Relaxed structures: R3m MoS2(0001) on Pna21 MgGeN2(010)

10 cells of MoS2(0001) on 3 of MgGeN2(010), with [10-10] along [100]; the film is strained by −0.2% and −2.5% in the plane and +1.1% along its normal. The learned potential PET-MAD placed the film on the substrate, for up to three pairs of terminations. DFT then relaxed up to 6 Å on each side of the interface, with the rest of the substrate held and the rest of the film rigid, and the same atoms of each slab alone.

The interface (36 Ge, 36 Mg, 40 Mo, 72 N and 80 S atoms), relaxed in r2SCAN+rVV10:
264
Lattice="0 5.4905 0 -15.4853 0 0 0 0 56" pbc="T T F"
N -12.403 2.248 6.608
N -7.241 2.248 6.608
N -2.08 2.248 6.608
Mg -10.402 2.253 6.768
Mg -5.24 2.253 6.768
Mg -0.079 2.253 6.768
N -14.778 0.36 6.884
N -9.616 0.36 6.884
N -4.454 0.36 6.884
Ge -13.025 0.684 7.045
Ge -7.863 0.684 7.045
Ge -2.702 0.684 7.045
Mg -12.915 3.246 8.337
Mg -7.753 3.246 8.337
Mg -2.591 3.246 8.337
N -12.2 5.142 8.288
N -7.038 5.142 8.288
N -1.877 5.142 8.288
Ge -10.344 5.087 8.394
Ge -5.182 5.087 8.394
Ge -0.021 5.087 8.394
N -15.01 3.3 8.502
N -9.848 3.3 8.502
N -4.686 3.3 8.502
N -14.998 0.559 9.92
N -9.836 0.559 9.92
N -4.675 0.559 9.92
Ge -10.37 2.349 10.032
Ge -5.209 2.349 10.032
Ge -0.047 2.349 10.032
Mg -12.899 0.473 10.09
Mg -7.737 0.473 10.09
Mg -2.575 0.473 10.09
N -12.226 2.425 10.152
N -7.064 2.425 10.152
N -1.902 2.425 10.152
N -14.804 3.075 11.569
N -9.642 3.075 11.569
N -4.48 3.075 11.569
Ge -12.945 3.15 11.691
Ge -7.783 3.15 11.691
Ge -2.621 3.15 11.691
Mg -10.324 5.024 11.674
Mg -5.162 5.024 11.674
Mg 0 5.024 11.674
N -12.416 4.941 11.807
N -7.254 4.941 11.807
N -2.093 4.941 11.807
N -12.416 2.195 13.213
N -7.254 2.195 13.213
N -2.093 2.195 13.213
Ge -12.945 0.405 13.328
Ge -7.783 0.405 13.328
Ge -2.621 0.405 13.328
Mg -10.324 2.278 13.346
Mg -5.162 2.278 13.346
Mg 0 2.278 13.346
N -14.804 0.33 13.451
N -9.642 0.33 13.451
N -4.48 0.33 13.451
N -12.223 5.161 14.865
N -7.061 5.161 14.865
N -1.899 5.161 14.865
Mg -12.905 3.212 14.97
Mg -7.743 3.212 14.97
Mg -2.581 3.212 14.97
Ge -10.364 5.086 14.988
Ge -5.202 5.086 14.988
Ge -0.04 5.086 14.988
N -14.997 3.295 15.104
N -9.835 3.295 15.104
N -4.673 3.295 15.104
N -14.997 0.55 16.509
N -9.835 0.55 16.509
N -4.673 0.55 16.509
Mg -12.905 0.467 16.642
Mg -7.743 0.467 16.642
Mg -2.581 0.467 16.642
Ge -10.364 2.34 16.625
Ge -5.202 2.34 16.625
Ge -0.04 2.34 16.625
N -12.223 2.415 16.748
N -7.061 2.415 16.748
N -1.899 2.415 16.748
N -14.804 3.075 18.162
N -9.642 3.075 18.162
N -4.48 3.075 18.162
Ge -12.945 3.15 18.285
Ge -7.783 3.15 18.285
Ge -2.621 3.15 18.285
Mg -10.324 5.024 18.267
Mg -5.162 5.024 18.267
Mg 0 5.024 18.267
N -12.416 4.941 18.4
N -7.254 4.941 18.4
N -2.093 4.941 18.4
N -12.416 2.195 19.806
N -7.254 2.195 19.806
N -2.093 2.195 19.806
Ge -12.945 0.405 19.921
Ge -7.783 0.405 19.921
Ge -2.621 0.405 19.921
Mg -10.324 2.278 19.939
Mg -5.162 2.278 19.939
Mg 0 2.278 19.939
N -9.64 0.332 20.048
N -14.803 0.331 20.056
N -4.479 0.333 20.055
Mg -12.911 3.224 21.521
Mg -7.737 3.226 21.522
Mg -2.573 3.222 21.533
N -12.227 5.17 21.458
N -7.059 5.175 21.462
N -1.905 5.178 21.469
Ge -10.368 5.089 21.585
Ge -5.201 5.097 21.598
Ge -0.046 5.095 21.598
N -15.005 3.302 21.688
N -9.83 3.302 21.673
N -4.669 3.305 21.685
N -15.004 0.557 23.127
N -9.837 0.554 23.104
N -4.68 0.564 23.131
Ge -10.345 2.337 23.196
Ge -0.019 2.346 23.225
Ge -5.18 2.354 23.219
Mg -12.912 0.506 23.264
Mg -7.757 0.509 23.259
Mg -2.587 0.503 23.288
N -12.2 2.398 23.3
N -7.038 2.402 23.313
N -1.88 2.402 23.334
Ge -13.003 3.439 24.55
Ge -7.871 3.431 24.551
Ge -2.704 3.441 24.579
N -14.757 3.134 24.706
N -9.624 3.114 24.689
N -4.466 3.154 24.711
Mg -10.354 5.033 24.89
Mg -0.04 5.027 24.914
Mg -5.245 5.057 24.915
N -12.37 5.01 24.963
N -7.275 5.013 24.982
N -2.06 5.003 25.009
S -14.304 1.082 27.727
S -11.201 1.091 27.727
S -8.102 1.096 27.733
S -5.006 1.072 27.714
S -1.911 1.101 27.741
S -12.761 3.815 27.759
S -6.542 3.818 27.752
S -3.459 3.829 27.756
S -0.36 3.837 27.755
S -9.656 3.851 27.751
Mo -12.752 0.161 29.299
Mo -9.65 0.179 29.313
Mo -6.558 0.161 29.299
Mo -3.455 0.165 29.305
Mo -0.365 0.171 29.316
Mo -14.302 2.904 29.321
Mo -11.203 2.912 29.313
Mo -8.102 2.913 29.312
Mo -5.004 2.901 29.316
Mo -1.911 2.915 29.322
S -14.295 1.08 30.878
S -11.206 1.088 30.874
S -8.099 1.091 30.877
S -5.009 1.077 30.871
S -1.915 1.089 30.883
S -12.75 3.835 30.881
S -9.652 3.84 30.878
S -6.554 3.833 30.878
S -3.462 3.836 30.884
S -0.362 3.837 30.887
S -12.752 2.036 33.987
S -9.655 2.036 33.987
S -6.558 2.036 33.987
S -3.461 2.036 33.987
S -0.364 2.036 33.987
S -14.3 4.781 33.987
S -11.203 4.781 33.987
S -8.106 4.781 33.987
S -5.009 4.781 33.987
S -1.912 4.781 33.987
Mo -14.301 1.113 35.554
Mo -11.204 1.113 35.554
Mo -8.107 1.113 35.554
Mo -5.009 1.113 35.554
Mo -1.912 1.113 35.554
Mo -12.752 3.858 35.554
Mo -9.655 3.858 35.554
Mo -6.558 3.858 35.554
Mo -3.461 3.858 35.554
Mo -0.364 3.858 35.554
S -12.752 2.035 37.121
S -9.655 2.035 37.121
S -6.558 2.035 37.121
S -3.461 2.035 37.121
S -0.363 2.035 37.121
S -14.3 4.781 37.121
S -11.203 4.781 37.121
S -8.106 4.781 37.121
S -5.009 4.781 37.121
S -1.912 4.781 37.121
S -12.752 0.206 40.255
S -9.655 0.206 40.255
S -6.558 0.206 40.255
S -3.461 0.206 40.255
S -0.364 0.206 40.255
S -14.3 2.951 40.255
S -11.203 2.951 40.255
S -8.106 2.951 40.255
S -5.009 2.951 40.255
S -1.912 2.951 40.255
Mo -12.752 2.028 41.823
Mo -9.655 2.028 41.823
Mo -6.558 2.028 41.823
Mo -3.461 2.028 41.823
Mo -0.364 2.028 41.823
Mo -14.301 4.773 41.823
Mo -11.204 4.773 41.823
Mo -8.107 4.773 41.823
Mo -5.009 4.773 41.823
Mo -1.912 4.773 41.823
S -12.752 0.205 43.39
S -9.655 0.205 43.39
S -6.558 0.205 43.39
S -3.461 0.205 43.39
S -0.363 0.205 43.39
S -14.3 2.951 43.39
S -11.203 2.951 43.39
S -8.106 2.951 43.39
S -5.009 2.951 43.39
S -1.912 2.951 43.39
S -14.305 1.151 46.423
S -11.208 1.151 46.423
S -8.111 1.151 46.423
S -5.014 1.151 46.423
S -1.917 1.151 46.423
S -12.757 3.896 46.423
S -9.66 3.896 46.423
S -6.563 3.896 46.423
S -3.466 3.896 46.423
S -0.369 3.896 46.423
Mo -12.758 0.227 47.989
Mo -9.661 0.227 47.989
Mo -6.564 0.227 47.989
Mo -3.466 0.227 47.989
Mo -0.369 0.227 47.989
Mo -14.306 2.972 47.989
Mo -11.209 2.972 47.989
Mo -8.112 2.972 47.989
Mo -5.015 2.972 47.989
Mo -1.918 2.972 47.989
S -14.305 1.149 49.555
S -11.208 1.149 49.555
S -8.111 1.149 49.555
S -5.014 1.149 49.555
S -1.917 1.149 49.555
S -12.757 3.895 49.555
S -9.66 3.895 49.555
S -6.563 3.895 49.555
S -3.466 3.895 49.555
S -0.369 3.895 49.555

The strained slab of R3m MoS2(0001) alone (40 Mo and 80 S atoms), relaxed in r2SCAN+rVV10:
120
Lattice="0 5.4905 0 -15.4853 0 0 0 0 35.84" pbc="T T F"
S -14.281 1.105 7.052
S -11.183 1.105 7.051
S -8.086 1.105 7.051
S -4.989 1.105 7.051
S -1.891 1.105 7.051
S -12.732 3.85 7.052
S -3.44 3.85 7.051
S -0.343 3.85 7.051
S -9.634 3.85 7.052
S -6.537 3.85 7.051
Mo -12.732 0.182 8.616
Mo -9.635 0.183 8.617
Mo -6.538 0.183 8.617
Mo -3.441 0.183 8.617
Mo -0.344 0.182 8.617
Mo -14.281 2.928 8.617
Mo -11.184 2.928 8.617
Mo -8.087 2.928 8.617
Mo -4.99 2.928 8.617
Mo -1.893 2.928 8.617
S -14.28 1.106 10.181
S -11.183 1.106 10.183
S -8.086 1.107 10.182
S -4.989 1.106 10.182
S -1.893 1.106 10.182
S -12.732 3.852 10.182
S -9.635 3.852 10.182
S -6.538 3.852 10.182
S -3.44 3.851 10.182
S -0.344 3.852 10.182
S -12.732 2.044 13.22
S -9.635 2.044 13.22
S -6.538 2.044 13.22
S -3.441 2.044 13.22
S -0.344 2.044 13.22
S -14.28 4.789 13.22
S -11.183 4.789 13.22
S -8.086 4.789 13.22
S -4.989 4.789 13.22
S -1.892 4.789 13.22
Mo -14.281 1.121 14.788
Mo -11.184 1.121 14.788
Mo -8.087 1.121 14.788
Mo -4.989 1.121 14.788
Mo -1.893 1.121 14.788
Mo -12.732 3.866 14.788
Mo -9.635 3.866 14.788
Mo -6.538 3.866 14.788
Mo -3.441 3.866 14.788
Mo -0.344 3.866 14.788
S -12.732 2.044 16.355
S -9.635 2.044 16.355
S -6.538 2.044 16.355
S -3.441 2.044 16.355
S -0.344 2.044 16.355
S -14.28 4.789 16.355
S -11.183 4.789 16.355
S -8.086 4.789 16.355
S -4.989 4.789 16.355
S -1.892 4.789 16.355
S -12.732 0.214 19.489
S -9.635 0.214 19.489
S -6.538 0.214 19.489
S -3.441 0.214 19.489
S -0.344 0.214 19.489
S -14.28 2.959 19.489
S -11.183 2.959 19.489
S -8.086 2.959 19.489
S -4.989 2.959 19.489
S -1.892 2.959 19.489
Mo -12.732 2.036 21.057
Mo -9.635 2.036 21.057
Mo -6.538 2.036 21.057
Mo -3.441 2.036 21.057
Mo -0.344 2.036 21.057
Mo -14.281 4.781 21.057
Mo -11.184 4.781 21.057
Mo -8.087 4.781 21.057
Mo -4.989 4.781 21.057
Mo -1.893 4.781 21.057
S -12.732 0.213 22.623
S -9.635 0.213 22.623
S -6.538 0.213 22.623
S -3.441 0.213 22.623
S -0.344 0.213 22.623
S -14.28 2.959 22.623
S -11.183 2.959 22.623
S -8.086 2.959 22.623
S -4.989 2.959 22.623
S -1.892 2.959 22.623
S -14.286 1.159 25.657
S -11.188 1.159 25.657
S -8.091 1.159 25.657
S -4.994 1.159 25.657
S -1.897 1.159 25.657
S -12.737 3.905 25.657
S -9.64 3.905 25.657
S -6.543 3.905 25.657
S -3.446 3.905 25.657
S -0.349 3.905 25.657
Mo -12.738 0.235 27.223
Mo -9.641 0.235 27.223
Mo -6.544 0.235 27.223
Mo -3.447 0.235 27.223
Mo -0.349 0.235 27.223
Mo -14.286 2.981 27.223
Mo -11.189 2.981 27.223
Mo -8.092 2.981 27.223
Mo -4.995 2.981 27.223
Mo -1.898 2.981 27.223
S -14.286 1.157 28.789
S -11.188 1.157 28.789
S -8.091 1.157 28.789
S -4.994 1.157 28.789
S -1.897 1.157 28.789
S -12.737 3.903 28.789
S -9.64 3.903 28.789
S -6.543 3.903 28.789
S -3.446 3.903 28.789
S -0.349 3.903 28.789

The interface (36 Ge, 36 Mg, 40 Mo, 72 N and 80 S atoms), relaxed in r2SCAN+rVV10:
264
Lattice="0 5.4905 0 -15.4853 0 0 0 0 56" pbc="T T F"
N -14.822 3.072 6.581
N -9.66 3.072 6.581
N -4.499 3.072 6.581
Mg -10.384 4.936 6.732
Mg -5.223 4.936 6.732
Mg -0.061 4.936 6.732
N -12.392 4.948 6.866
N -7.23 4.948 6.866
N -2.068 4.948 6.866
Ge -13.157 3.316 6.999
Ge -7.996 3.316 6.999
Ge -2.834 3.316 6.999
N -12.4 2.194 8.236
N -7.238 2.194 8.236
N -2.076 2.194 8.236
Mg -10.339 2.266 8.33
Mg -5.177 2.266 8.33
Mg -0.015 2.266 8.33
Ge -12.953 0.418 8.35
Ge -7.791 0.418 8.35
Ge -2.629 0.418 8.35
N -14.804 0.328 8.47
N -9.643 0.328 8.47
N -4.481 0.328 8.47
N -12.224 5.176 9.89
N -7.062 5.176 9.89
N -1.9 5.176 9.89
Mg -12.904 3.223 10.031
Mg -7.742 3.223 10.031
Mg -2.58 3.223 10.031
Ge -10.366 5.089 10.015
Ge -5.204 5.089 10.015
Ge -0.042 5.089 10.015
N -15.007 3.295 10.126
N -9.845 3.295 10.126
N -4.683 3.295 10.126
N -14.997 0.55 11.535
N -9.835 0.55 11.535
N -4.673 0.55 11.535
Mg -12.905 0.467 11.668
Mg -7.743 0.467 11.668
Mg -2.581 0.467 11.668
Ge -10.364 2.34 11.65
Ge -5.202 2.34 11.65
Ge -0.04 2.34 11.65
N -12.223 2.415 11.773
N -7.061 2.415 11.773
N -1.899 2.415 11.773
N -14.804 3.075 13.187
N -9.642 3.075 13.187
N -4.48 3.075 13.187
Ge -12.945 3.15 13.31
Ge -7.783 3.15 13.31
Ge -2.621 3.15 13.31
Mg -10.324 5.024 13.292
Mg -5.162 5.024 13.292
Mg 0 5.024 13.292
N -12.416 4.941 13.426
N -7.254 4.941 13.426
N -2.093 4.941 13.426
N -12.416 2.195 14.831
N -7.254 2.195 14.831
N -2.093 2.195 14.831
Ge -12.945 0.405 14.947
Ge -7.783 0.405 14.947
Ge -2.621 0.405 14.947
Mg -10.324 2.278 14.964
Mg -5.162 2.278 14.964
Mg 0 2.278 14.964
N -14.804 0.33 15.07
N -9.642 0.33 15.07
N -4.48 0.33 15.07
N -12.223 5.161 16.484
N -7.061 5.161 16.484
N -1.899 5.161 16.484
Mg -12.905 3.212 16.589
Mg -7.743 3.212 16.589
Mg -2.581 3.212 16.589
Ge -10.364 5.086 16.607
Ge -5.202 5.086 16.607
Ge -0.04 5.086 16.607
N -14.997 3.295 16.722
N -9.835 3.295 16.722
N -4.673 3.295 16.722
N -14.997 0.55 18.128
N -9.835 0.55 18.128
N -4.673 0.55 18.128
Ge -10.364 2.34 18.243
Ge -5.202 2.34 18.243
Ge -0.04 2.34 18.243
Mg -12.905 0.467 18.261
Mg -7.743 0.467 18.261
Mg -2.581 0.467 18.261
N -12.223 2.415 18.366
N -7.061 2.415 18.366
N -1.899 2.415 18.366
N -14.804 3.075 19.78
N -9.642 3.075 19.78
N -4.48 3.075 19.78
Ge -12.945 3.15 19.903
Ge -7.783 3.15 19.903
Ge -2.621 3.15 19.903
Mg -10.324 5.024 19.886
Mg -5.162 5.024 19.886
Mg 0 5.024 19.886
N -12.419 4.939 20.024
N -7.256 4.939 20.029
N -2.097 4.94 20.031
N -12.421 2.197 21.424
N -7.26 2.198 21.43
N -2.108 2.196 21.432
Ge -12.953 0.406 21.546
Mg -10.325 2.271 21.528
Mg -5.161 2.27 21.535
Mg -0.012 2.265 21.52
N -14.813 0.32 21.647
Ge -7.785 0.404 21.554
Ge -2.629 0.401 21.559
N -9.645 0.323 21.651
N -4.49 0.315 21.662
N -12.234 5.156 23.083
N -7.072 5.158 23.103
N -1.906 5.155 23.103
Mg -12.928 3.222 23.211
Mg -7.754 3.216 23.231
Mg -2.595 3.214 23.238
Ge -10.383 5.082 23.189
Ge -5.215 5.08 23.212
Ge -0.05 5.072 23.192
N -14.978 3.299 23.292
N -9.811 3.313 23.311
N -4.656 3.305 23.327
Ge -0.219 2.171 24.541
Ge -10.579 2.201 24.552
Ge -5.396 2.183 24.578
N -14.933 0.538 24.654
N -9.83 0.556 24.666
N -4.625 0.551 24.678
Mg -12.919 0.522 24.877
Mg -7.819 0.526 24.871
Mg -2.621 0.521 24.899
N -12.256 2.428 24.944
N -7.079 2.393 24.966
N -1.89 2.396 24.96
S -12.159 0.634 27.722
S -2.845 0.64 27.744
S -13.714 3.401 27.728
S -10.583 3.396 27.724
S -4.407 3.393 27.719
S -5.965 0.647 27.75
S -15.257 0.66 27.773
S -9.024 0.654 27.754
S -7.503 3.417 27.755
S -1.3 3.418 27.764
Mo -15.247 2.484 29.33
Mo -12.148 2.478 29.28
Mo -9.045 2.483 29.316
Mo -5.957 2.478 29.306
Mo -2.854 2.482 29.302
Mo -13.701 5.218 29.317
Mo -10.595 5.216 29.295
Mo -7.497 5.222 29.341
Mo -4.41 5.215 29.305
Mo -1.305 5.222 29.34
S -15.237 0.655 30.9
S -12.141 0.659 30.858
S -9.062 0.655 30.884
S -5.943 0.659 30.886
S -2.868 0.66 30.878
S -13.68 3.396 30.877
S -10.608 3.4 30.864
S -7.499 3.392 30.895
S -4.405 3.397 30.87
S -1.316 3.395 30.898
S -13.696 1.6 33.991
S -10.599 1.6 33.991
S -7.502 1.6 33.991
S -4.405 1.6 33.991
S -1.308 1.6 33.991
S -15.244 4.345 33.991
S -12.147 4.345 33.991
S -9.05 4.345 33.991
S -5.953 4.345 33.991
S -2.856 4.345 33.991
Mo -15.245 0.677 35.559
Mo -12.148 0.677 35.559
Mo -9.051 0.677 35.559
Mo -5.954 0.677 35.559
Mo -2.857 0.677 35.559
Mo -13.696 3.422 35.559
Mo -10.599 3.422 35.559
Mo -7.502 3.422 35.559
Mo -4.405 3.422 35.559
Mo -1.308 3.422 35.559
S -13.696 1.599 37.126
S -10.599 1.599 37.126
S -7.502 1.599 37.126
S -4.405 1.599 37.126
S -1.308 1.599 37.126
S -15.244 4.345 37.126
S -12.147 4.345 37.126
S -9.05 4.345 37.126
S -5.953 4.345 37.126
S -2.856 4.345 37.126
S -15.244 2.515 40.26
S -12.147 2.515 40.26
S -9.05 2.515 40.26
S -5.953 2.515 40.26
S -2.856 2.515 40.26
S -13.696 5.26 40.26
S -10.599 5.26 40.26
S -7.502 5.26 40.26
S -4.405 5.26 40.26
S -1.308 5.26 40.26
Mo -13.696 1.592 41.828
Mo -10.599 1.592 41.828
Mo -7.502 1.592 41.828
Mo -4.405 1.592 41.828
Mo -1.308 1.592 41.828
Mo -15.245 4.337 41.828
Mo -12.148 4.337 41.828
Mo -9.051 4.337 41.828
Mo -5.954 4.337 41.828
Mo -2.857 4.337 41.828
S -15.244 2.514 43.394
S -12.147 2.514 43.394
S -9.05 2.514 43.394
S -5.953 2.514 43.394
S -2.856 2.514 43.394
S -13.696 5.26 43.394
S -10.599 5.26 43.394
S -7.502 5.26 43.394
S -4.405 5.26 43.394
S -1.308 5.26 43.394
S -15.25 0.715 46.428
S -12.153 0.715 46.428
S -9.056 0.715 46.428
S -5.958 0.715 46.428
S -2.861 0.715 46.428
S -13.701 3.46 46.428
S -10.604 3.46 46.428
S -7.507 3.46 46.428
S -4.41 3.46 46.428
S -1.313 3.46 46.428
Mo -15.25 2.536 47.993
Mo -12.153 2.536 47.993
Mo -9.056 2.536 47.993
Mo -5.959 2.536 47.993
Mo -2.862 2.536 47.993
Mo -13.702 5.282 47.993
Mo -10.605 5.282 47.993
Mo -7.508 5.282 47.993
Mo -4.411 5.282 47.993
Mo -1.314 5.282 47.993
S -15.25 0.713 49.56
S -12.153 0.713 49.56
S -9.056 0.713 49.56
S -5.958 0.713 49.56
S -2.861 0.713 49.56
S -13.701 3.458 49.56
S -10.604 3.458 49.56
S -7.507 3.458 49.56
S -4.41 3.458 49.56
S -1.313 3.458 49.56
